Relaxed structures from a DFT study of W on Al's site at the 1/2⟨110⟩ edge dislocation in Al (Fm-3m)

They can include metastable forms and reference structures, such as a clean host or a free molecule. Learned potentials proposed many of the starting structures, and made any amorphous part.

The defect in the perfect supercell (Al287W), relaxed in PBEsol with the first 48 atoms held:
288
Lattice="22.7141 0 0 11.357 20.8642 0 0 0 9.8355" pbc="T T T"
Al 5.679 6.955 0
Al 8.518 6.955 0
Al 11.357 6.955 0
Al 14.196 6.955 0
Al 9.937 2.318 0.82
Al 18.455 9.273 0.82
Al 21.294 9.273 0.82
Al 24.134 9.273 0.82
Al 21.294 16.228 0.82
Al 8.518 4.637 1.639
Al 11.357 4.637 1.639
Al 19.875 11.591 1.639
Al 22.714 11.591 1.639
Al 9.937 0 2.459
Al 7.098 6.955 2.459
Al 9.937 6.955 2.459
Al 12.777 6.955 2.459
Al 21.294 13.91 2.459
Al 17.036 9.273 3.279
Al 19.875 9.273 3.279
Al 22.714 9.273 3.279
Al 25.553 9.273 3.279
Al 9.937 4.637 4.098
Al 21.294 11.591 4.098
Al 5.679 6.955 4.918
Al 8.518 6.955 4.918
Al 11.357 6.955 4.918
Al 14.196 6.955 4.918
Al 9.937 2.318 5.737
Al 18.455 9.273 5.737
Al 21.294 9.273 5.737
Al 24.134 9.273 5.737
Al 21.294 16.228 5.737
Al 8.518 4.637 6.557
Al 11.357 4.637 6.557
Al 19.875 11.591 6.557
Al 22.714 11.591 6.557
Al 9.937 0 7.377
Al 7.098 6.955 7.377
Al 9.937 6.955 7.377
Al 12.777 6.955 7.377
Al 21.294 13.91 7.377
Al 17.036 9.273 8.196
Al 19.875 9.273 8.196
Al 22.714 9.273 8.196
Al 25.553 9.273 8.196
Al 9.937 4.637 9.016
Al 21.294 11.591 9.016
Al 5.674 -0.002 0
Al 11.359 0.001 0.004
Al 14.198 0 0.005
Al 17.04 6.951 0.003
Al 19.881 6.951 0.003
Al 22.712 6.951 0
Al 25.55 6.952 -0.001
Al 14.207 13.903 -0.001
Al 28.383 13.902 0
Al 19.871 20.862 0
Al 1.415 2.31 0.823
Al 4.255 2.312 0.82
Al 7.097 2.316 0.821
Al 12.776 2.317 0.822
Al 15.62 2.311 0.826
Al 18.461 2.314 0.823
Al 21.297 2.277 0.828
Al 7.099 9.272 0.823
Al 9.936 9.278 0.817
Al 12.773 9.272 0.821
Al 15.615 9.273 0.821
Al 26.973 9.273 0.819
Al 12.811 16.206 0.834
Al 15.623 16.226 0.824
Al 18.455 16.234 0.816
Al 24.135 16.234 0.82
Al 26.962 16.222 0.826
Al 29.778 16.202 0.833
Al 9.939 16.277 0.778
Al 2.834 4.63 1.64
Al 5.676 4.633 1.639
Al 14.199 4.633 1.638
Al 17.042 4.63 1.642
Al 19.882 4.628 1.643
Al 22.709 4.629 1.643
Al 8.519 11.594 1.63
Al 11.354 11.596 1.632
Al 14.194 11.59 1.64
Al 17.035 11.59 1.64
Al 25.554 11.59 1.639
Al 28.393 11.589 1.639
Al 11.328 18.548 1.589
Al 14.163 18.53 1.626
Al 17.026 18.546 1.637
Al 19.868 18.547 1.639
Al 22.717 18.547 1.641
Al 25.561 18.549 1.644
Al 28.422 18.533 1.63
Al 31.264 18.549 1.597
Al 9.936 13.908 2.444
Al 12.74 20.849 2.448
Al 15.588 20.849 2.443
Al 26.998 20.853 2.448
Al 7.092 -0.002 2.458
Al 12.782 0.002 2.463
Al 21.298 0.015 2.529
Al 4.258 6.953 2.461
Al 15.617 6.954 2.461
Al 18.46 6.951 2.463
Al 21.295 6.954 2.461
Al 24.131 6.952 2.461
Al 12.78 13.901 2.461
Al 15.621 13.902 2.46
Al 18.458 13.912 2.457
Al 24.13 13.912 2.459
Al 26.966 13.904 2.463
Al 29.804 13.9 2.462
Al 29.85 20.855 2.453
Al 11.357 16.235 3.229
Al 31.229 16.233 3.232
Al 2.836 2.313 3.275
Al 5.675 2.314 3.277
Al 8.518 2.314 3.28
Al 11.355 2.316 3.278
Al 14.195 2.312 3.28
Al 17.039 2.314 3.277
Al 19.877 2.32 3.294
Al 22.714 2.323 3.295
Al 5.679 9.273 3.277
Al 8.518 9.276 3.278
Al 11.354 9.276 3.277
Al 14.194 9.272 3.278
Al 14.202 16.225 3.289
Al 17.032 16.228 3.278
Al 19.876 16.23 3.276
Al 22.712 16.227 3.279
Al 25.554 16.228 3.282
Al 28.386 16.224 3.296
Al 4.256 4.636 4.097
Al 7.095 4.631 4.098
Al 12.778 4.632 4.097
Al 15.619 4.637 4.098
Al 18.461 4.636 4.099
Al 21.296 4.63 4.105
Al 24.132 4.638 4.099
Al 7.1 11.589 4.097
Al 9.936 11.597 4.091
Al 12.77 11.591 4.097
Al 15.612 11.591 4.099
Al 18.453 11.596 4.099
Al 24.136 11.597 4.098
Al 26.976 11.592 4.099
Al 12.773 18.545 4.093
Al 15.612 18.543 4.094
Al 18.455 18.547 4.097
Al 21.294 18.546 4.098
Al 24.133 18.545 4.1
Al 26.977 18.549 4.102
Al 29.816 18.547 4.103
Al 32.651 18.546 4.098
Al 2.845 0.005 4.901
Al 5.677 0 4.914
Al 8.519 0.001 4.918
Al 11.355 -0.002 4.921
Al 14.199 0 4.918
Al 17.029 0.003 4.907
Al 17.038 6.956 4.918
Al 19.878 6.952 4.919
Al 22.714 6.952 4.919
Al 25.552 6.955 4.92
Al 8.517 13.905 4.901
Al 11.354 13.908 4.902
Al 14.192 13.914 4.92
Al 17.036 13.916 4.917
Al 19.877 13.912 4.919
Al 22.713 13.914 4.916
Al 25.556 13.914 4.919
Al 28.395 13.915 4.921
Al 11.359 20.86 4.964
Al 31.231 20.857 4.968
Al 1.427 2.328 5.735
Al 4.265 2.324 5.734
Al 7.101 2.316 5.738
Al 12.773 2.317 5.739
Al 15.611 2.326 5.737
Al 18.451 2.327 5.736
Al 7.101 9.277 5.736
Al 9.937 9.274 5.735
Al 12.772 9.277 5.734
Al 15.615 9.274 5.736
Al 26.974 9.275 5.735
Al 9.933 16.212 5.667
Al 12.739 16.238 5.744
Al 15.59 16.239 5.749
Al 18.45 16.226 5.734
Al 24.14 16.23 5.738
Al 29.848 16.243 5.748
Al 21.296 2.32 5.753
Al 27 16.243 5.754
Al 2.838 4.639 6.557
Al 5.678 4.638 6.557
Al 14.196 4.638 6.557
Al 17.038 4.638 6.557
Al 19.878 4.632 6.565
Al 22.713 4.634 6.566
Al 8.522 11.599 6.554
Al 11.35 11.599 6.554
Al 14.19 11.598 6.555
Al 17.033 11.595 6.558
Al 25.556 11.595 6.558
Al 28.398 11.598 6.556
Al 11.324 18.543 6.599
Al 17.027 18.543 6.552
Al 19.871 18.545 6.555
Al 22.72 18.546 6.558
Al 25.562 18.547 6.56
Al 31.26 18.544 6.607
Al 14.167 18.559 6.566
Al 28.426 18.563 6.571
Al 1.453 0.026 7.363
Al 4.269 0.006 7.37
Al 15.608 0.003 7.373
Al 18.421 0.021 7.363
Al 4.258 6.955 7.377
Al 15.617 6.955 7.376
Al 18.459 6.956 7.376
Al 21.296 6.95 7.379
Al 24.133 6.956 7.373
Al 12.771 13.914 7.373
Al 15.611 13.917 7.371
Al 18.455 13.911 7.374
Al 24.134 13.912 7.376
Al 26.976 13.916 7.377
Al 29.817 13.918 7.373
Al 9.934 13.951 7.368
Al 32.649 20.814 7.418
Al 18.453 20.858 7.376
Al 24.133 20.858 7.381
Al 2.849 2.326 8.196
Al 5.679 2.316 8.198
Al 8.516 2.318 8.198
Al 11.356 2.316 8.198
Al 14.197 2.318 8.202
Al 17.025 2.325 8.197
Al 19.875 2.281 8.199
Al 22.714 2.282 8.199
Al 5.682 9.276 8.197
Al 8.52 9.277 8.196
Al 11.351 9.277 8.194
Al 14.192 9.277 8.194
Al 14.167 16.239 8.204
Al 17.033 16.228 8.191
Al 19.872 16.227 8.192
Al 22.717 16.23 8.196
Al 25.557 16.23 8.197
Al 28.422 16.242 8.207
Al 11.324 16.274 8.202
Al 31.265 16.28 8.203
Al 4.258 4.636 9.02
Al 7.097 4.637 9.017
Al 12.777 4.636 9.017
Al 15.616 4.638 9.02
Al 18.462 4.63 9.017
Al 21.295 4.603 9.023
Al 24.128 4.629 9.015
Al 7.104 11.599 9.017
Al 9.937 11.625 9.009
Al 12.77 11.598 9.015
Al 15.615 11.59 9.012
Al 18.454 11.592 9.015
Al 24.134 11.591 9.015
Al 26.974 11.592 9.012
Al 12.717 18.546 9.02
Al 15.612 18.546 9.014
Al 18.45 18.546 9.013
Al 21.294 18.546 9.016
Al 24.138 18.547 9.019
Al 26.976 18.546 9.018
Al 29.871 18.546 9.012
W 32.651 18.546 9.016
Al 8.518 13.946 9.833
Al 11.356 13.947 9.833
Al 17.034 13.91 9.83
Al 19.875 13.912 9.834
Al 22.715 13.91 9.834
Al 25.552 13.912 9.834
Al 14.166 20.85 9.825
Al 31.264 20.818 9.83
Al 34.037 20.812 9.829
Al 28.421 20.853 9.827
